Relaxed structures from a DFT study of a Si vacancy near the interface of SiO2 on Si(110)

They can include metastable forms and reference structures, such as a clean host or a free molecule. Learned potentials proposed many of the starting structures, and made any amorphous part.

A periodic cell (H6O73Si151, charge -1, net moment 1 μB), relaxed in r2SCAN:
230
Lattice="10.8886 0 0 0 11.5491 0 -0.1241 0.8352 31.0585" pbc="T T T"
Si 1.526 4.09 0.535
Si 1.512 0.316 0.607
Si 7.929 2.159 0.637
Si 7.96 6.079 0.628
Si 2.865 6.045 0.678
Si 1.437 7.899 0.658
Si 2.73 9.865 0.707
Si 6.633 0.206 0.846
Si 2.913 2.198 0.781
Si 6.67 4.132 0.847
Si 6.693 8.036 0.848
Si 8.08 9.928 0.797
Si 9.502 2.19 2.438
Si 0.03 4.106 2.437
Si 9.515 6.029 2.445
Si 0.013 0.287 2.484
Si -0.006 7.946 2.541
Si 9.54 9.897 2.619
Si 4.065 6.034 2.701
Si 3.993 9.873 2.697
Si 5.347 0.238 2.772
Si 4.053 2.197 2.802
Si 5.398 4.113 2.783
Si 5.386 7.984 2.77
Si 1.286 0.264 4.505
Si 8.18 2.181 4.455
Si 1.28 4.111 4.485
Si 8.184 6.025 4.459
Si 1.289 7.947 4.53
Si 6.812 0.254 4.588
Si 2.63 2.189 4.627
Si 6.827 4.106 4.601
Si 2.649 6.029 4.565
Si 6.821 7.953 4.603
Si 2.63 9.88 4.581
Si 8.177 9.882 4.56
Si 9.488 2.174 6.426
Si 10.842 4.104 6.442
Si 9.486 6.027 6.435
Si 5.413 0.254 6.489
Si 10.845 0.252 6.455
Si 4.043 2.18 6.509
Si 5.42 4.1 6.494
Si 4.043 6.02 6.477
Si 5.414 7.946 6.499
Si 10.846 7.946 6.475
Si 4.043 9.875 6.476
Si 9.494 9.874 6.5
Si 1.324 0.244 8.384
Si 6.757 0.247 8.416
Si 2.684 2.172 8.427
Si 8.123 2.171 8.361
Si 1.318 4.096 8.386
Si 6.761 4.094 8.416
Si 2.688 6.017 8.411
Si 8.117 6.022 8.368
Si 1.328 7.943 8.399
Si 6.752 7.942 8.434
Si 2.692 9.869 8.41
Si 8.116 9.868 8.414
Si 9.477 2.164 10.292
Si 5.402 4.092 10.339
Si 10.837 4.092 10.317
Si 9.479 6.019 10.293
Si -0.04 7.939 10.327
Si 4.041 9.863 10.346
Si 9.478 9.86 10.336
Si 5.398 11.79 10.34
Si 10.841 11.789 10.307
Si 4.036 2.17 10.355
Si 4.034 6.01 10.351
Si 5.399 7.937 10.368
Si 8.129 2.157 12.229
Si 6.769 4.086 12.247
Si 8.127 6.014 12.224
Si 1.31 11.784 12.237
Si 2.656 2.173 12.265
Si 1.285 4.089 12.272
Si 2.668 6.001 12.279
Si 1.317 7.936 12.264
Si 6.748 7.93 12.308
Si 2.669 9.864 12.264
Si 8.123 9.855 12.272
Si 6.759 11.787 12.256
Si 9.49 6.024 14.144
Si 9.435 2.126 14.178
Si 4.032 2.183 14.173
Si 10.799 4.048 14.201
Si 5.429 4.077 14.184
Si 4.013 5.98 14.226
Si -0.025 7.934 14.206
Si 5.345 7.934 14.233
Si 4.018 9.873 14.201
Si 9.496 9.861 14.194
Si -0.037 11.799 14.161
Si 5.368 11.801 14.16
Si 6.909 3.962 16.012
Si 8.05 6.037 15.994
Si 8.032 9.895 16.046
Si 6.766 11.86 16.027
Si 2.732 2.151 16.136
Si 2.675 9.867 16.145
Si 1.326 11.806 16.089
Si 8.342 2.054 16.241
Si 1.23 3.974 16.172
Si 2.633 5.909 16.168
Si 1.341 7.926 16.153
Si 6.672 7.965 16.184
Si 9.462 6.263 17.822
Si 9.409 10.111 17.906
Si 10.796 11.974 17.946
Si 4.168 2.179 18.039
Si 5.648 4.021 17.97
Si 4.128 5.872 18.025
Si 10.733 8.175 17.963
Si 5.443 11.759 17.977
Si 10.806 4.378 18.119
Si 5.251 7.918 18.146
Si 3.953 9.956 18.146
O 9.502 3.55 18.756
O 6.796 3.91 19.186
O 8.514 5.945 19.176
H 3.307 2.232 19.261
O 8.562 10.119 19.336
O 0.821 11.707 19.332
O 6.41 11.685 19.318
O 0.988 4.495 19.365
O 3.293 5.788 19.447
Si 8.309 4.367 19.54
O 3.038 10.27 19.507
O 6.07 7.692 19.584
Si 7.445 10.856 20.227
Si 1.963 5.417 20.266
Si 0.294 8.028 20.25
Si 1.698 10.756 20.298
O 1.206 6.764 20.731
O 0.922 9.424 20.799
H 9.863 7.899 20.892
O 8.575 4.138 21.108
Si 6.121 8.202 21.102
O 6.705 9.71 21.106
O 8.091 11.921 21.267
O 2.39 4.601 21.589
O 1.946 11.552 21.683
O 4.641 8.25 21.782
O 6.981 7.216 22.085
O 4.914 4.034 22.316
O 3.08 2.164 22.398
Si 3.326 3.751 22.557
Si 8.815 4.635 22.608
Si 7.685 0.87 22.746
O 6.566 2.03 22.72
O 9.229 6.206 22.739
Si 2.074 1.019 22.922
Si 8.12 7.28 23.249
Si 6.091 3.462 23.286
O 10.008 3.781 23.269
O 0.686 1.69 23.426
O 7.395 4.412 23.38
Si 4.464 8.357 23.385
O 8.43 8.877 23.439
O 8.997 1.36 23.527
O 7.04 11.194 23.551
O 3.219 9.3 23.753
H 0.388 9.636 23.942
Si 10.203 2.331 23.957
O 4.146 6.881 23.998
O 5.831 8.955 24.034
O 2.971 4.087 24.111
Si 7.244 9.738 24.177
O 2.667 11.78 24.214
O 5.423 3.352 24.775
O 7.844 6.826 24.802
O 0.818 9.908 24.756
Si 2.397 10.271 24.752
Si 3.982 3.831 25.357
Si 3.636 6.709 25.532
O 10.121 2.529 25.572
O 2.03 6.923 25.628
O 7.608 9.953 25.739
O 10.29 7.12 25.906
O 9.037 4.862 26.121
O 4.083 5.263 26.117
Si 8.808 6.463 26.056
H 6.675 0.729 26.264
O 3.385 2.69 26.323
O 2.891 10.081 26.287
O 4.371 7.881 26.355
Si 9.464 3.432 26.743
Si 0.816 7.043 26.686
Si 6.788 10.912 26.773
O 5.334 10.286 26.994
Si 4.079 9.304 27.066
O 8.14 2.781 27.425
O 8.118 7.034 27.403
O 1.408 1.322 27.545
O 1.033 8.317 27.645
Si 2.691 2.289 27.716
O 0.886 5.781 27.679
O 10.494 3.592 27.986
O 7.513 10.91 28.218
O 9.901 12.043 28.342
O 2.201 3.644 28.464
O 9.709 9.442 28.488
O 3.742 1.473 28.643
Si 0.814 4.471 28.592
O 3.849 8.903 28.623
O 7.372 4.947 28.7
Si 0.583 12.133 28.725
Si 7.454 3.349 28.78
Si 7.407 6.548 28.764
O 5.896 7.136 28.848
Si 0.387 9.188 28.822
O 5.932 2.83 28.863
O 1.147 10.621 28.888
Si 8.962 10.826 28.877
Si 4.753 7.993 29.622
Si 4.809 2.048 29.71
O 8.306 2.915 30.101
O 0.577 4.849 30.148
O 8.285 6.981 30.071
O 0.719 1.339 30.154
O 0.504 8.512 30.285
O 3.758 6.995 30.426
O 8.866 10.899 30.485
O 5.529 0.88 30.561
O 5.518 8.992 30.634
H 3.546 10.699 30.622
O 4.012 3.032 30.716
H 5.591 5.022 30.77

A periodic cell (H6O73Si151, charge -2), relaxed in r2SCAN:
230
Lattice="10.8886 0 0 0 11.5491 0 -0.1241 0.8352 31.0585" pbc="T T T"
Si 1.532 4.102 0.537
Si 1.515 0.326 0.617
Si 7.971 6.098 0.598
Si 7.938 2.178 0.651
Si 2.879 6.059 0.677
Si 1.454 7.909 0.675
Si 2.741 9.88 0.728
Si 2.918 2.211 0.791
Si 6.695 8.048 0.841
Si 8.082 9.938 0.798
Si 6.645 0.224 0.864
Si 6.681 4.153 0.852
Si 0.039 4.131 2.442
Si 9.52 6.053 2.437
Si 0.021 0.312 2.497
Si 9.509 2.216 2.457
Si 0.003 7.969 2.552
Si 9.548 9.92 2.62
Si 4.076 6.051 2.705
Si 4.007 9.896 2.718
Si 5.363 0.263 2.794
Si 4.065 2.22 2.81
Si 5.417 4.136 2.796
Si 5.397 8.002 2.773
Si 1.294 0.297 4.523
Si 8.2 2.212 4.491
Si 1.286 4.14 4.498
Si 8.199 6.055 4.467
Si 1.3 7.976 4.546
Si 6.828 0.286 4.614
Si 2.644 2.22 4.639
Si 6.842 4.135 4.622
Si 2.662 6.056 4.576
Si 6.831 7.982 4.611
Si 2.643 9.911 4.604
Si 8.19 9.911 4.569
Si 5.434 0.293 6.524
Si 10.857 0.292 6.481
Si 4.059 2.218 6.523
Si 9.495 2.214 6.477
Si 5.44 4.136 6.521
Si 10.855 4.139 6.461
Si 4.056 6.053 6.494
Si 9.497 6.064 6.451
Si -0.027 7.982 6.497
Si 5.427 7.982 6.514
Si 4.057 9.915 6.504
Si 9.507 9.911 6.515
Si 1.337 0.293 8.412
Si 2.702 2.216 8.441
Si 8.146 2.212 8.442
Si 1.327 4.135 8.406
Si 2.704 6.054 8.432
Si 8.133 6.063 8.392
Si 1.348 7.986 8.425
Si 2.708 9.918 8.445
Si 8.131 9.91 8.433
Si 6.774 0.292 8.463
Si 6.776 4.134 8.455
Si 6.763 7.984 8.454
Si -0.031 0.295 10.338
Si -0.031 4.13 10.345
Si 9.502 6.062 10.315
Si 9.505 9.911 10.345
Si 5.422 0.296 10.4
Si 4.046 2.215 10.373
Si 9.48 2.212 10.406
Si 5.419 4.133 10.384
Si 4.045 6.054 10.378
Si -0.017 7.987 10.355
Si 5.406 7.985 10.389
Si 4.053 9.92 10.392
Si 8.139 6.062 12.241
Si 2.665 2.21 12.278
Si 1.29 4.126 12.305
Si 6.789 4.129 12.301
Si 2.676 6.045 12.306
Si 1.329 7.989 12.309
Si 6.782 7.995 12.306
Si 2.686 9.927 12.322
Si 8.146 9.916 12.271
Si 1.3 11.838 12.284
Si 6.798 11.851 12.322
Si 8.174 2.223 12.408
Si 4.067 2.203 14.162
Si 5.424 4.114 14.219
Si 10.819 4.098 14.239
Si 4.074 6.064 14.214
Si 9.477 6.051 14.168
Si 5.401 7.999 14.235
Si 10.827 7.984 14.223
Si 9.484 9.924 14.204
Si 10.824 11.871 14.208
Si 4.059 9.939 14.261
Si 5.45 11.872 14.259
Si 9.423 2.209 14.472
Si 8.048 6.018 16.028
Si 2.733 2.196 16.072
Si 6.786 4.034 16.139
Si 1.383 4.115 16.088
Si 2.661 6.054 16.09
Si 8.035 9.938 16.065
Si 1.299 11.875 16.112
Si 1.278 7.972 16.17
Si 6.709 8.001 16.197
Si 2.623 9.917 16.154
Si 6.801 11.927 16.217
Si 8.291 2.205 16.784
Si 9.547 5.788 17.79
Si 10.639 0.562 17.873
Si 9.437 10.035 17.903
Si 4.05 2.202 18.038
Si 5.367 4.144 18.045
Si 3.991 6.04 18.014
Si 10.606 7.928 17.954
Si 0.202 3.945 18.112
Si 5.236 7.99 18.112
Si 5.363 11.793 18.067
Si 3.862 10.004 18.156
O 8.25 2.817 18.406
O 8.5 5.489 19.062
H 3.11 2.213 19.203
O 8.508 10.127 19.288
O 0.622 11.872 19.323
Si 7.898 4.028 19.441
O 1.079 4.544 19.411
O 3.172 6.12 19.449
O 2.832 10.322 19.432
O 6.307 11.662 19.427
O 6.276 4.146 19.452
O 6.079 7.693 19.527
Si 0.153 8.019 20.224
Si 1.488 10.826 20.206
Si 7.414 10.816 20.232
Si 1.933 5.56 20.31
O 0.684 9.495 20.668
O 1.079 6.824 20.854
H 9.709 7.898 20.852
O 8.483 3.776 20.951
Si 6.112 8.143 21.059
O 6.724 9.638 21.118
O 8.085 11.852 21.292
O 2.458 4.766 21.618
O 1.808 11.522 21.638
O 4.633 8.198 21.746
O 6.936 7.108 22.018
O 2.88 2.201 22.273
O 4.869 3.904 22.298
Si 8.745 4.428 22.405
Si 3.268 3.747 22.525
O 9.153 6.007 22.517
Si 7.637 0.749 22.773
O 6.466 1.859 22.769
Si 1.988 0.995 22.857
O 9.942 3.636 23.145
Si 8.126 7.113 23.125
O 7.356 4.265 23.248
Si 6.04 3.334 23.258
Si 4.474 8.285 23.349
O 8.457 8.71 23.353
O 0.607 1.57 23.47
O 7.042 11.028 23.543
O 8.908 1.266 23.605
O 3.285 9.29 23.732
Si 10.13 2.248 23.948
H 0.436 9.678 23.864
O 4.091 6.826 23.966
O 5.87 8.787 24.017
O 2.948 4.013 24.104
Si 7.288 9.562 24.128
O 2.702 11.778 24.11
O 7.898 6.674 24.695
O 0.868 9.898 24.693
Si 2.444 10.281 24.69
O 5.416 3.313 24.771
Si 3.971 3.787 25.341
Si 3.601 6.667 25.505
O 10.091 2.513 25.556
O 1.996 6.871 25.614
O 7.68 9.778 25.691
O 10.272 7.116 25.907
Si 8.804 6.421 26.015
O 9.061 4.835 26.148
O 4.061 5.226 26.093
H 6.826 12.152 26.146
O 2.922 10.105 26.237
O 3.392 2.655 26.33
O 4.326 7.844 26.329
Si 0.799 7.022 26.683
Si 6.871 10.793 26.682
Si 9.465 3.398 26.752
O 5.387 10.227 26.876
Si 4.097 9.294 27.007
O 8.061 7.012 27.331
O 8.138 2.761 27.442
O 1.411 1.311 27.556
O 1.056 8.298 27.635
Si 2.695 2.277 27.724
O 0.847 5.765 27.685
O 10.505 3.544 27.99
O 7.543 10.815 28.154
O 9.908 12.007 28.336
O 2.206 3.642 28.456
O 9.74 9.404 28.499
Si 0.808 4.451 28.594
O 3.886 8.944 28.581
O 3.741 1.469 28.664
O 7.369 4.947 28.69
Si 7.393 6.55 28.727
Si 0.588 12.114 28.731
Si 7.452 3.35 28.788
O 5.884 7.14 28.827
Si 0.422 9.168 28.822
O 5.929 2.834 28.872
O 1.168 10.607 28.884
Si 8.971 10.783 28.862
Si 4.757 8.021 29.598
Si 4.81 2.054 29.725
O 8.275 6.998 30.03
O 8.307 2.93 30.11
O 0.58 4.835 30.149
O 0.715 1.32 30.161
O 0.545 8.502 30.288
O 3.746 7.041 30.404
O 8.838 10.886 30.463
O 5.536 0.895 30.581
O 5.532 9.008 30.615
H 3.554 10.712 30.639
O 4.012 3.046 30.721
H 5.592 5.034 30.781

A periodic cell (H6O73Si151), relaxed in r2SCAN:
230
Lattice="10.8886 0 0 0 11.5491 0 -0.1241 0.8352 31.0585" pbc="T T T"
Si 1.53 4.095 0.516
Si 1.506 0.315 0.584
Si 7.925 2.156 0.62
Si 7.969 6.075 0.617
Si 2.862 6.046 0.682
Si 1.432 7.9 0.669
Si 2.725 9.865 0.691
Si 6.629 0.205 0.835
Si 2.911 2.197 0.753
Si 6.672 4.132 0.833
Si 6.709 8.034 0.847
Si 8.082 9.934 0.795
Si 9.501 2.196 2.42
Si 0.03 4.109 2.416
Si 9.519 6.033 2.435
Si 0.012 0.295 2.46
Si -0.006 7.951 2.549
Si 9.546 9.904 2.607
Si 4.065 6.043 2.698
Si 3.993 9.878 2.678
Si 5.338 0.248 2.755
Si 4.048 2.208 2.778
Si 5.395 4.121 2.766
Si 5.387 7.991 2.76
Si 8.174 2.193 4.433
Si 8.181 6.036 4.444
Si 1.29 0.277 4.471
Si 1.281 4.123 4.463
Si 1.292 7.957 4.529
Si 8.171 9.894 4.534
Si 6.808 0.267 4.563
Si 2.629 2.203 4.605
Si 6.824 4.118 4.585
Si 2.648 6.039 4.558
Si 6.82 7.963 4.59
Si 2.63 9.89 4.562
Si 10.842 0.269 6.409
Si 9.487 2.191 6.398
Si 10.837 4.121 6.415
Si 9.485 6.044 6.417
Si 5.409 0.271 6.462
Si 4.041 2.2 6.487
Si 5.418 4.118 6.479
Si 4.041 6.036 6.467
Si 5.411 7.961 6.483
Si 10.841 7.961 6.464
Si 4.041 9.89 6.456
Si 9.494 9.89 6.462
Si 1.325 0.266 8.326
Si 8.121 2.195 8.331
Si 8.117 6.044 8.349
Si 6.76 0.268 8.38
Si 2.677 2.199 8.402
Si 1.308 4.12 8.358
Si 6.763 4.119 8.398
Si 2.68 6.038 8.396
Si 1.318 7.959 8.39
Si 6.754 7.96 8.414
Si 2.682 9.885 8.385
Si 8.115 9.885 8.365
Si 10.838 11.813 10.23
Si 4.04 2.206 10.322
Si 9.479 2.194 10.257
Si 5.401 4.125 10.318
Si 10.832 4.132 10.291
Si 4.03 6.036 10.332
Si 9.457 6.046 10.29
Si 5.395 7.954 10.344
Si 10.844 7.953 10.325
Si 4.043 9.877 10.312
Si 9.479 9.882 10.273
Si 5.384 11.815 10.287
Si 1.361 11.816 12.103
Si 2.662 2.225 12.23
Si 8.087 2.185 12.166
Si 1.298 4.139 12.235
Si 6.738 4.113 12.25
Si 8.1 6.047 12.233
Si 2.673 9.869 12.226
Si 8.093 9.874 12.172
Si 6.726 11.807 12.203
Si 2.713 6.037 12.293
Si 1.323 7.948 12.267
Si 6.718 7.966 12.3
Si 9.482 2.136 14.039
Si 9.498 9.891 14.031
Si -0.004 11.8 13.961
Si 10.799 4.093 14.149
Si 9.482 6.068 14.14
Si 5.266 11.829 14.062
Si 3.949 2.209 14.206
Si 5.435 4.072 14.228
Si -0.023 7.969 14.213
Si 3.947 9.9 14.212
Si 4.068 6.036 14.271
Si 5.399 8.027 14.3
Si 6.651 11.812 15.897
Si 8.238 1.971 16.025
Si 8.223 10.104 15.97
Si 1.091 11.799 16.029
Si 1.205 4.029 16.123
Si 6.947 4.052 16.083
Si 8.123 6.13 16.051
Si 2.606 2.125 16.189
Si 2.63 5.952 16.167
Si 1.306 7.957 16.213
Si 2.574 9.928 16.169
Si 6.8 8.106 16.259
Si 9.736 11.794 17.028
Si 9.497 6.388 17.932
Si 5.48 11.729 17.934
Si 4.172 2.146 18.044
Si 5.627 4.033 18.007
Si 4.101 5.897 18.038
Si 10.794 4.427 18.068
Si 3.918 9.996 18.148
Si 5.254 7.958 18.159
Si -0.048 8.263 18.156
O 9.434 3.6 18.601
Si 10.139 10.462 18.834
O 6.6 11.564 19.137
O 6.776 3.936 19.222
O 8.505 5.979 19.22
H 3.378 2.171 19.31
O 1.039 4.283 19.251
O 3.21 5.812 19.431
Si 8.305 4.386 19.525
O 3.055 10.391 19.516
O 6.028 7.73 19.611
O 8.806 10.182 19.729
O 0.479 11.014 19.76
Si 1.951 5.196 20.23
Si 7.476 10.89 20.308
Si 0.485 7.848 20.438
Si 1.795 10.462 20.541
O 1.029 6.375 20.823
O 8.66 4.101 21.065
H 10.056 8.034 21.072
Si 6.098 8.232 21.135
O 1.511 8.954 21.058
O 6.659 9.752 21.113
O 7.916 12.073 21.306
O 2.454 4.316 21.467
O 4.628 8.272 21.826
O 1.992 11.421 21.81
O 6.986 7.234 22.072
O 4.943 3.973 22.332
O 3.183 2.013 22.489
Si 3.373 3.613 22.56
Si 8.852 4.618 22.576
O 9.236 6.197 22.698
Si 7.662 0.88 22.855
Si 2.098 0.941 23.015
O 6.528 2.004 22.972
Si 8.126 7.254 23.241
O 10.03 3.767 23.262
O 7.421 4.419 23.328
O 0.721 1.694 23.412
Si 6.101 3.495 23.37
Si 4.465 8.352 23.436
O 9.034 1.341 23.537
O 8.451 8.84 23.471
O 7.09 11.142 23.603
O 3.237 9.295 23.843
Si 10.236 2.32 23.96
O 4.132 6.868 24.024
O 2.966 4.048 24.075
O 5.854 8.916 24.061
Si 7.27 9.688 24.229
O 2.623 11.757 24.358
H 0.385 9.111 24.599
O 0.768 9.989 24.653
O 7.844 6.775 24.785
Si 2.357 10.232 24.829
O 5.434 3.513 24.856
Si 3.931 3.857 25.372
O 10.153 2.525 25.572
Si 3.589 6.733 25.551
O 1.989 7.027 25.613
O 7.608 9.896 25.796
O 10.277 7.139 25.895
O 9.072 4.853 26.125
Si 8.804 6.445 26.051
O 3.924 5.273 26.157
H 6.683 12.244 26.241
O 3.366 2.673 26.305
O 4.37 7.867 26.38
O 2.826 10.013 26.367
Si 9.479 3.415 26.745
Si 0.793 7.025 26.701
Si 6.771 10.89 26.787
O 5.301 10.29 26.985
Si 4.066 9.284 27.102
O 8.141 2.771 27.405
O 8.112 7.019 27.392
O 1.408 1.283 27.533
O 0.905 5.707 27.6
Si 2.688 2.253 27.703
O 0.978 8.258 27.71
O 10.49 3.559 28.004
O 7.478 10.916 28.241
O 9.886 12.03 28.318
O 2.201 3.6 28.468
O 9.666 9.432 28.501
O 3.75 1.445 28.623
Si 0.824 4.44 28.578
O 7.374 4.934 28.687
O 3.851 8.886 28.655
Si 0.567 12.111 28.712
O 5.931 2.817 28.841
Si 7.453 3.336 28.762
Si 7.41 6.533 28.76
O 5.902 7.125 28.855
Si 0.337 9.17 28.858
O 1.113 10.595 28.899
Si 8.937 10.831 28.878
Si 4.765 7.976 29.641
Si 4.811 2.032 29.69
O 0.705 1.33 30.135
O 8.301 2.903 30.086
O 0.595 4.877 30.118
O 8.295 6.967 30.062
O 0.447 8.514 30.328
O 3.774 6.979 30.446
O 5.533 0.871 30.548
O 8.867 10.925 30.485
O 5.529 8.987 30.639
H 3.542 10.692 30.607
O 4.012 3.019 30.694
H 5.591 5.022 30.758

A periodic cell (H6O73Si151, charge -1, net moment 1 μB), relaxed in r2SCAN:
230
Lattice="10.8886 0 0 0 11.5491 0 -0.1241 0.8352 31.0585" pbc="T T T"
Si 1.53 4.091 0.53
Si 1.518 0.317 0.604
Si 7.934 2.159 0.635
Si 7.967 6.079 0.626
Si 2.867 6.044 0.684
Si 1.44 7.899 0.655
Si 2.734 9.866 0.702
Si 6.636 0.208 0.848
Si 2.918 2.2 0.776
Si 6.676 4.133 0.843
Si 6.701 8.037 0.848
Si 8.084 9.932 0.799
Si 9.507 2.196 2.434
Si 0.033 4.112 2.432
Si 9.52 6.036 2.442
Si 0.018 0.294 2.481
Si -0.002 7.954 2.538
Si 9.545 9.904 2.619
Si 4.068 6.042 2.703
Si 3.996 9.88 2.694
Si 5.348 0.246 2.771
Si 4.056 2.206 2.798
Si 5.401 4.121 2.777
Si 5.391 7.992 2.768
Si 8.183 2.192 4.448
Si 1.289 0.276 4.502
Si 1.284 4.124 4.481
Si 8.187 6.037 4.454
Si 1.292 7.959 4.526
Si 6.816 0.266 4.584
Si 2.632 2.201 4.622
Si 6.831 4.117 4.595
Si 2.651 6.041 4.564
Si 6.824 7.965 4.602
Si 2.634 9.891 4.577
Si 8.18 9.894 4.558
Si 9.491 2.191 6.416
Si 10.844 4.12 6.439
Si 9.488 6.044 6.429
Si 5.416 0.271 6.483
Si 10.848 0.268 6.453
Si 4.045 2.197 6.502
Si 5.422 4.117 6.486
Si 4.046 6.037 6.474
Si 5.417 7.963 6.498
Si 10.848 7.962 6.469
Si 4.046 9.892 6.472
Si 9.496 9.89 6.498
Si 8.125 2.191 8.346
Si 1.326 0.263 8.384
Si 6.759 0.268 8.409
Si 2.685 2.193 8.42
Si 1.32 4.117 8.384
Si 6.763 4.115 8.406
Si 2.691 6.039 8.405
Si 8.119 6.043 8.36
Si 1.33 7.964 8.391
Si 6.754 7.963 8.434
Si 2.694 9.889 8.405
Si 8.117 9.889 8.413
Si 4.037 2.194 10.344
Si 9.481 2.189 10.271
Si 5.404 4.117 10.327
Si 10.839 4.118 10.316
Si 4.037 6.036 10.344
Si 9.482 6.047 10.283
Si -0.038 7.965 10.316
Si 4.04 9.886 10.343
Si 9.478 9.883 10.335
Si 5.397 11.813 10.33
Si 10.841 11.812 10.308
Si 5.401 7.962 10.37
Si 8.128 2.181 12.196
Si 6.777 4.117 12.229
Si 8.133 6.047 12.214
Si 1.308 11.81 12.242
Si 6.761 11.812 12.24
Si 2.653 2.2 12.251
Si 1.285 4.118 12.277
Si 2.668 6.031 12.268
Si 1.316 7.965 12.253
Si 6.745 7.957 12.316
Si 2.668 9.892 12.263
Si 8.124 9.883 12.275
Si 9.435 2.147 14.135
Si 4.046 2.218 14.14
Si 9.498 6.048 14.13
Si 5.371 11.831 14.142
Si 5.425 4.115 14.153
Si 10.794 4.06 14.208
Si 3.993 6.004 14.223
Si -0.023 7.967 14.196
Si 5.337 7.967 14.249
Si 4.016 9.912 14.202
Si 9.499 9.892 14.2
Si -0.025 11.829 14.18
Si 8.016 6.054 15.945
Si 6.896 3.981 15.979
Si 6.776 11.9 15.999
Si 2.761 2.22 16.096
Si 2.575 5.913 16.15
Si 1.355 7.969 16.131
Si 8.058 9.956 16.075
Si 1.37 11.866 16.107
Si 8.345 2.098 16.184
Si 1.148 3.973 16.232
Si 6.674 8 16.209
Si 2.694 9.905 16.165
Si 9.459 6.377 17.702
Si 5.65 4.069 17.944
Si 10.732 8.283 17.9
Si 9.479 10.331 17.916
Si 4.199 2.197 18.012
Si 4.048 5.837 17.992
Si 5.475 11.778 17.956
Si 0.116 0.635 18.092
Si 5.225 7.877 18.166
Si 4.013 9.955 18.16
Si 0.053 3.147 18.283
O 9.391 3.502 18.688
O 8.711 5.974 19.13
H 3.334 2.236 19.233
O 6.797 4.091 19.163
O 3.094 5.563 19.31
O 8.635 10.217 19.338
O 6.444 11.72 19.302
O 0.954 3.927 19.449
O 0.926 11.569 19.422
Si 8.345 4.431 19.497
O 6.06 7.634 19.594
O 3.194 10.27 19.58
Si 1.809 5.11 20.164
Si 0.289 7.906 20.161
Si 7.468 10.886 20.218
Si 1.807 10.601 20.363
O 0.929 6.433 20.475
O 1.15 9.166 20.756
H 9.885 7.947 20.867
O 6.738 9.698 21.047
O 8.617 4.191 21.06
Si 6.14 8.197 21.095
O 8.091 11.932 21.288
O 2.343 4.538 21.579
O 4.671 8.269 21.795
O 1.934 11.367 21.789
O 7.01 7.219 22.075
O 3.027 2.081 22.349
O 4.87 3.966 22.284
Si 3.282 3.671 22.527
Si 8.813 4.632 22.583
O 6.55 2.009 22.732
Si 7.664 0.849 22.77
O 9.244 6.194 22.759
Si 2.045 0.944 22.939
O 9.973 3.733 23.244
Si 6.068 3.452 23.259
O 7.366 4.413 23.308
Si 8.134 7.272 23.254
O 0.647 1.629 23.4
Si 4.486 8.352 23.399
O 8.45 8.868 23.453
O 7.006 11.156 23.537
O 8.962 1.321 23.583
O 3.263 9.317 23.78
Si 10.184 2.296 23.957
O 4.135 6.874 23.989
H 0.422 9.575 23.954
O 2.944 4.003 24.086
O 5.861 8.908 24.065
Si 7.258 9.72 24.192
O 2.647 11.783 24.272
O 5.42 3.368 24.757
O 7.836 6.811 24.801
O 0.838 9.864 24.769
Si 2.409 10.259 24.782
Si 3.964 3.803 25.334
Si 3.615 6.697 25.519
O 10.138 2.525 25.569
O 2.012 6.933 25.607
O 7.635 9.968 25.745
O 10.28 7.113 25.901
O 9.035 4.849 26.114
O 4.033 5.239 26.087
Si 8.803 6.449 26.054
H 6.636 0.717 26.266
O 3.401 2.662 26.319
O 2.898 10.066 26.316
O 4.358 7.849 26.362
Si 9.471 3.423 26.74
Si 0.808 7.041 26.677
Si 6.788 10.905 26.778
O 5.354 10.234 26.998
Si 4.084 9.273 27.078
O 8.149 2.769 27.423
O 8.116 7.024 27.401
O 1.414 1.312 27.542
O 1.02 8.31 27.644
Si 2.699 2.276 27.711
O 0.897 5.772 27.66
O 10.499 3.589 27.983
O 7.513 10.926 28.222
O 9.906 12.043 28.339
O 2.21 3.636 28.45
O 9.703 9.443 28.492
O 3.746 1.464 28.646
Si 0.825 4.467 28.581
O 3.85 8.88 28.634
O 7.383 4.936 28.698
Si 0.587 12.127 28.723
Si 7.461 3.338 28.777
Si 7.412 6.537 28.766
Si 0.381 9.184 28.823
O 5.938 2.823 28.858
O 5.9 7.121 28.854
O 1.146 10.614 28.889
Si 8.963 10.832 28.879
Si 4.761 7.979 29.632
Si 4.814 2.045 29.709
O 8.311 2.906 30.099
O 0.592 4.853 30.136
O 8.292 6.976 30.069
O 0.725 1.337 30.15
O 0.502 8.508 30.285
O 3.77 6.982 30.439
O 8.87 10.908 30.487
O 5.533 0.88 30.563
O 5.527 8.987 30.633
H 3.55 10.699 30.618
O 4.016 3.034 30.71
H 5.6 5.022 30.764
